Relaxed crystal structures

CrMnAs2 (Pmn21), relaxed in OFR2:
{"group": "Pmn2_1", "cell": {"a": 3.612, "b": 5.534, "c": 6.154}, "sites": [["Cr", "2a", 0, 0.239, 0], ["Mn", "2a", 0, 0.7371, 0.089], ["As", "2a", 0, 0.0423, 0.3756], ["As", "2a", 0, 0.55, 0.7144]]}
